Relaxed structures from a DFT study of these cases:
- Pt on Ni's site in NiAl (Pm-3m)
- Pt on Al's site in NiAl (Pm-3m)

They can include metastable forms and reference structures, such as a clean host or a free molecule. Learned potentials proposed many of the starting structures, and made any amorphous part.

A periodic cell (Al108Ni107Pt), relaxed in r2SCAN:
216
Lattice="8.5921 8.5921 8.5921 -8.5921 8.5921 -8.5921 -8.5921 -8.5921 8.5921" pbc="T T T"
Al -7.117 7.117 -7.117
Ni -8.592 5.719 -5.719
Ni -5.712 5.712 -5.712
Ni -5.719 8.592 -5.719
Al -10.024 4.292 -4.292
Al -7.16 4.292 -4.292
Al -4.296 4.296 -4.296
Al -7.16 7.16 -4.292
Al -4.292 7.16 -4.292
Al -4.292 10.024 -4.292
Ni -11.455 2.863 -2.863
Ni -8.592 2.862 -2.862
Ni -5.729 2.863 -2.863
Ni -2.88 2.88 -2.88
Ni -8.592 5.728 -2.862
Ni -5.729 5.729 -2.863
Ni -2.863 5.729 -2.863
Ni -5.728 8.592 -2.862
Ni -2.862 8.592 -2.862
Ni -2.863 11.455 -2.863
Al -1.475 1.475 -1.475
Al -12.884 1.432 -1.432
Al -10.024 1.432 -1.432
Al -7.161 1.432 -1.432
Al -4.3 1.432 -1.432
Al -10.023 4.296 -1.431
Al -7.161 4.296 -1.431
Al -4.3 4.3 -1.432
Al -1.432 4.3 -1.432
Al -7.16 7.16 -1.432
Al -4.296 7.161 -1.431
Al -1.432 7.161 -1.432
Al -4.296 10.023 -1.431
Al -1.432 10.024 -1.432
Al -1.432 12.884 -1.432
Ni -14.318 0 0
Ni -11.451 0 0
Ni -8.592 0 0
Ni -5.733 0 0
Ni -2.866 0 0
Pt 0 0 0
Ni -11.454 2.864 0
Ni -8.592 2.863 0
Ni -5.73 2.864 0
Ni -2.873 2.873 0
Ni 0 2.866 0
Ni -8.592 5.729 0
Ni -5.73 5.73 0
Ni -2.864 5.73 0
Ni 0 5.733 0
Ni -5.729 8.592 0
Ni -2.863 8.592 0
Ni 0 8.592 0
Ni -2.864 11.454 0
Ni 0 11.451 0
Ni 0 14.318 0
Al -12.884 -1.432 1.432
Al -10.024 -1.432 1.432
Al -7.161 -1.432 1.432
Al -4.3 -1.432 1.432
Al -12.884 1.432 1.432
Al -10.024 1.432 1.432
Al -7.161 1.432 1.432
Al -4.3 1.432 1.432
Al -10.023 4.296 1.431
Al -7.161 4.296 1.431
Al -4.3 4.3 1.432
Al -1.432 4.3 1.432
Al 1.432 4.3 1.432
Al -7.16 7.16 1.432
Al -4.296 7.161 1.431
Al -1.432 7.161 1.432
Al 1.432 7.161 1.432
Al -4.296 10.023 1.431
Al -1.432 10.024 1.432
Al 1.432 10.024 1.432
Al -1.432 12.884 1.432
Al 1.432 12.884 1.432
Al -1.475 -1.475 1.475
Al -1.475 1.475 1.475
Al 1.475 1.475 1.475
Ni -11.455 -2.863 2.863
Ni -8.592 -2.862 2.862
Ni -5.729 -2.863 2.863
Ni -2.88 -2.88 2.88
Ni -11.454 0 2.864
Ni -8.592 0 2.863
Ni -5.73 0 2.864
Ni -2.873 0 2.873
Ni 0 0 2.866
Ni -11.455 2.863 2.863
Ni -8.592 2.862 2.862
Ni -5.729 2.863 2.863
Ni -2.88 2.88 2.88
Ni 0 2.873 2.873
Ni 2.88 2.88 2.88
Ni -8.592 5.728 2.862
Ni -5.729 5.729 2.863
Ni -2.863 5.729 2.863
Ni 0 5.73 2.864
Ni 2.863 5.729 2.863
Ni -5.728 8.592 2.862
Ni -2.862 8.592 2.862
Ni 0 8.592 2.863
Ni 2.862 8.592 2.862
Ni -2.863 11.455 2.863
Ni 0 11.454 2.864
Ni 2.863 11.455 2.863
Al -10.024 -4.292 4.292
Al -7.16 -4.292 4.292
Al -4.296 -4.296 4.296
Al -10.023 -1.431 4.296
Al -7.161 -1.431 4.296
Al -4.3 -1.432 4.3
Al -1.432 -1.432 4.3
Al -10.023 1.431 4.296
Al -7.161 1.431 4.296
Al -4.3 1.432 4.3
Al -1.432 1.432 4.3
Al 1.432 1.432 4.3
Al -10.024 4.292 4.292
Al -7.16 4.292 4.292
Al -4.296 4.296 4.296
Al -1.432 4.3 4.3
Al 1.432 4.3 4.3
Al 4.296 4.296 4.296
Al -7.16 7.16 4.292
Al -4.292 7.16 4.292
Al -1.431 7.161 4.296
Al 1.431 7.161 4.296
Al 4.292 7.16 4.292
Al -4.292 10.024 4.292
Al -1.431 10.023 4.296
Al 1.431 10.023 4.296
Al 4.292 10.024 4.292
Ni -8.592 -5.719 5.719
Ni -5.712 -5.712 5.712
Ni -8.592 -2.862 5.728
Ni -5.729 -2.863 5.729
Ni -2.863 -2.863 5.729
Ni -8.592 0 5.729
Ni -5.73 0 5.73
Ni -2.864 0 5.73
Ni 0 0 5.733
Ni -8.592 2.862 5.728
Ni -5.729 2.863 5.729
Ni -2.863 2.863 5.729
Ni 0 2.864 5.73
Ni 2.863 2.863 5.729
Ni -8.592 5.719 5.719
Ni -5.712 5.712 5.712
Ni -2.863 5.729 5.729
Ni 0 5.73 5.73
Ni 2.863 5.729 5.729
Ni 5.712 5.712 5.712
Ni -5.719 8.592 5.719
Ni -2.862 8.592 5.728
Ni 0 8.592 5.729
Ni 2.862 8.592 5.728
Ni 5.719 8.592 5.719
Al -7.117 -7.117 7.117
Al -7.117 7.117 7.117
Al 7.117 7.117 7.117
Al -7.16 -4.292 7.16
Al -4.292 -4.292 7.16
Al -7.16 -1.432 7.16
Al -4.296 -1.431 7.161
Al -1.432 -1.432 7.161
Al -7.16 1.432 7.16
Al -4.296 1.431 7.161
Al -1.432 1.432 7.161
Al 1.432 1.432 7.161
Al -7.16 4.292 7.16
Al -4.292 4.292 7.16
Al -1.431 4.296 7.161
Al 1.431 4.296 7.161
Al 4.292 4.292 7.16
Al -4.292 7.16 7.16
Al -1.432 7.16 7.16
Al 1.432 7.16 7.16
Al 4.292 7.16 7.16
Ni -5.719 -5.719 8.592
Ni -5.728 -2.862 8.592
Ni -2.862 -2.862 8.592
Ni -5.729 0 8.592
Ni -2.863 0 8.592
Ni 0 0 8.592
Ni -5.728 2.862 8.592
Ni -2.862 2.862 8.592
Ni 0 2.863 8.592
Ni 2.862 2.862 8.592
Ni -5.719 5.719 8.592
Ni -2.862 5.728 8.592
Ni 0 5.729 8.592
Ni 2.862 5.728 8.592
Ni 5.719 5.719 8.592
Al -4.292 -4.292 10.024
Al -4.296 -1.431 10.023
Al -1.432 -1.432 10.024
Al -4.296 1.431 10.023
Al -1.432 1.432 10.024
Al 1.432 1.432 10.024
Al -4.292 4.292 10.024
Al -1.431 4.296 10.023
Al 1.431 4.296 10.023
Al 4.292 4.292 10.024
Ni -2.863 -2.863 11.455
Ni -2.864 0 11.454
Ni 0 0 11.451
Ni -2.863 2.863 11.455
Ni 0 2.864 11.454
Ni 2.863 2.863 11.455
Al -1.432 -1.432 12.884
Al -1.432 1.432 12.884
Al 1.432 1.432 12.884
Ni 0 0 14.318

A periodic cell (Al107Ni108Pt), relaxed in r2SCAN:
216
Lattice="8.5921 8.5921 8.5921 -8.5921 8.5921 -8.5921 -8.5921 -8.5921 8.5921" pbc="T T T"
Al -7.16 7.24 -7.16
Ni -8.586 5.735 -5.735
Ni -5.735 5.735 -5.735
Ni -5.658 8.522 -5.658
Al -7.16 4.297 -4.295
Al -7.16 7.145 -4.28
Al -4.281 7.145 -4.281
Al -4.28 10.024 -4.28
Ni -8.591 2.863 -2.864
Ni -5.729 2.863 -2.864
Ni -8.593 5.717 -2.853
Ni -5.727 5.717 -2.853
Ni -2.864 5.728 -2.864
Ni -5.735 8.599 -2.871
Ni -2.853 8.591 -2.853
Ni -2.853 11.457 -2.853
Al -10.025 1.432 -1.433
Al -7.16 1.432 -1.43
Al -4.295 1.432 -1.433
Al -10.025 4.292 -1.428
Al -7.16 4.289 -1.425
Al -4.295 4.292 -1.428
Al -1.447 4.311 -1.447
Al -7.16 7.159 -1.433
Al -4.3 7.164 -1.433
Al -1.428 7.159 -1.428
Al -4.295 10.024 -1.433
Al -1.425 10.024 -1.425
Al -1.428 12.889 -1.428
Ni -0.07 2.934 -0.07
Ni -11.463 0.006 0.006
Ni -8.601 0.004 0.004
Ni -5.72 0.004 0.004
Ni -2.857 0.006 0.006
Ni -11.463 2.858 0.006
Ni -8.601 2.86 0.004
Ni -5.72 2.86 0.004
Ni -2.857 2.858 0.006
Ni -8.591 5.728 0.001
Ni -5.729 5.728 0.001
Ni -2.875 5.739 -0.001
Ni 0.006 5.721 0.006
Ni -5.732 8.596 -0.008
Ni -2.864 8.593 0.001
Ni 0.004 8.584 0.004
Ni -2.864 11.455 0.001
Ni 0.004 11.465 0.004
Ni 0.006 14.327 0.006
Al -10.025 -1.433 1.432
Al -7.16 -1.43 1.432
Al -4.295 -1.433 1.432
Al -12.968 1.432 1.432
Al -10.036 1.432 1.432
Al -7.16 1.432 1.432
Al -4.284 1.432 1.432
Al -1.352 1.432 1.432
Pt 1.432 1.432 1.432
Al 1.432 4.216 1.432
Al -10.025 4.297 1.432
Al -7.16 4.294 1.432
Al -4.295 4.297 1.432
Al -1.448 4.312 1.432
Al 1.432 7.148 1.432
Al -7.16 7.162 1.432
Al -4.303 7.167 1.432
Al -1.433 7.159 1.432
Al -4.298 10.024 1.432
Al -1.43 10.024 1.432
Al 1.432 10.024 1.432
Al -1.433 12.889 1.432
Al 1.432 12.9 1.432
Ni -8.591 -2.864 2.863
Ni -5.729 -2.864 2.863
Ni -0.07 -0.07 2.934
Ni -11.463 0.006 2.858
Ni -8.601 0.004 2.86
Ni -5.72 0.004 2.86
Ni -2.857 0.006 2.858
Ni -11.463 2.858 2.858
Ni -8.601 2.86 2.86
Ni -5.72 2.86 2.86
Ni -2.857 2.858 2.858
Ni -0.07 2.934 2.934
Ni 2.934 2.934 2.934
Ni -8.591 5.728 2.863
Ni -5.729 5.728 2.863
Ni -2.875 5.739 2.865
Ni 0.006 5.721 2.858
Ni 2.858 5.721 2.858
Ni -5.732 8.596 2.872
Ni -2.864 8.593 2.863
Ni 0.004 8.584 2.86
Ni 2.86 8.584 2.86
Ni -2.864 11.455 2.863
Ni 0.004 11.465 2.86
Ni 2.86 11.465 2.86
Al 1.432 1.432 4.216
Al -7.16 -4.295 4.297
Al -10.025 -1.428 4.292
Al -7.16 -1.425 4.289
Al -4.295 -1.428 4.292
Al -1.447 -1.447 4.311
Al -10.025 1.432 4.297
Al -7.16 1.432 4.294
Al -4.295 1.432 4.297
Al -1.448 1.432 4.312
Al -10.025 4.292 4.292
Al -7.16 4.289 4.289
Al -4.295 4.292 4.292
Al -1.447 4.311 4.311
Al 1.432 4.312 4.312
Al 4.311 4.311 4.311
Al -7.16 7.159 4.297
Al -4.3 7.164 4.297
Al -1.428 7.159 4.292
Al 1.432 7.159 4.297
Al 4.292 7.159 4.292
Al -4.295 10.024 4.297
Al -1.425 10.024 4.289
Al 1.432 10.024 4.294
Al 4.289 10.024 4.289
Al -1.428 12.889 4.292
Al 4.292 12.889 4.292
Ni -8.586 -5.735 5.735
Ni -5.735 -5.735 5.735
Ni -8.593 -2.853 5.717
Ni -5.727 -2.853 5.717
Ni -2.864 -2.864 5.728
Ni -8.591 0.001 5.728
Ni -5.729 0.001 5.728
Ni -2.875 -0.001 5.739
Ni 0.006 0.006 5.721
Ni -8.591 2.863 5.728
Ni -5.729 2.863 5.728
Ni -2.875 2.865 5.739
Ni 0.006 2.858 5.721
Ni 2.858 2.858 5.721
Ni -8.593 5.717 5.717
Ni -5.727 5.717 5.717
Ni -2.864 5.728 5.728
Ni -0.001 5.739 5.739
Ni 2.865 5.739 5.739
Ni 5.728 5.728 5.728
Ni -5.735 8.599 5.735
Ni -2.853 8.591 5.717
Ni 0.001 8.593 5.728
Ni 2.863 8.593 5.728
Ni 5.717 8.591 5.717
Ni -2.853 11.457 5.717
Ni 5.717 11.457 5.717
Al -7.16 -4.28 7.145
Al -4.281 -4.281 7.145
Al 1.432 1.432 7.148
Al -7.16 7.145 7.145
Al -4.281 7.145 7.145
Al 7.145 7.145 7.145
Al -4.28 10.024 7.145
Al 7.145 10.024 7.145
Al -7.16 -7.16 7.24
Al -7.16 -1.433 7.159
Al -4.3 -1.433 7.164
Al -1.428 -1.428 7.159
Al -7.16 1.432 7.162
Al -4.303 1.432 7.167
Al -1.433 1.432 7.159
Al -7.16 4.297 7.159
Al -4.3 4.297 7.164
Al -1.428 4.292 7.159
Al 1.432 4.297 7.159
Al 4.292 4.292 7.159
Al -1.433 7.164 7.164
Al 1.432 7.167 7.167
Al 4.297 7.164 7.164
Ni -5.658 -5.658 8.522
Ni -5.658 8.522 8.522
Ni 8.522 8.522 8.522
Ni -5.735 -2.871 8.599
Ni -2.853 -2.853 8.591
Ni -5.732 -0.008 8.596
Ni -2.864 0.001 8.593
Ni 0.004 0.004 8.584
Ni -5.732 2.872 8.596
Ni -2.864 2.863 8.593
Ni 0.004 2.86 8.584
Ni 2.86 2.86 8.584
Ni -5.735 5.735 8.599
Ni -2.853 5.717 8.591
Ni 0.001 5.728 8.593
Ni 2.863 5.728 8.593
Ni 5.717 5.717 8.591
Al -4.28 -4.28 10.024
Al -4.295 -1.433 10.024
Al -1.425 -1.425 10.024
Al -4.298 1.432 10.024
Al -1.43 1.432 10.024
Al 1.432 1.432 10.024
Al -4.295 4.297 10.024
Al -1.425 4.289 10.024
Al 1.432 4.294 10.024
Al 4.289 4.289 10.024
Al -4.28 7.145 10.024
Al 7.145 7.145 10.024
Ni -2.853 -2.853 11.457
Ni -2.864 0.001 11.455
Ni 0.004 0.004 11.465
Ni -2.864 2.863 11.455
Ni 0.004 2.86 11.465
Ni 2.86 2.86 11.465
Ni -2.853 5.717 11.457
Ni 5.717 5.717 11.457
Al -1.428 -1.428 12.889
Al -1.433 1.432 12.889
Al 1.432 1.432 12.9
Al -1.428 4.292 12.889
Al 4.292 4.292 12.889
Ni 0.006 0.006 14.327
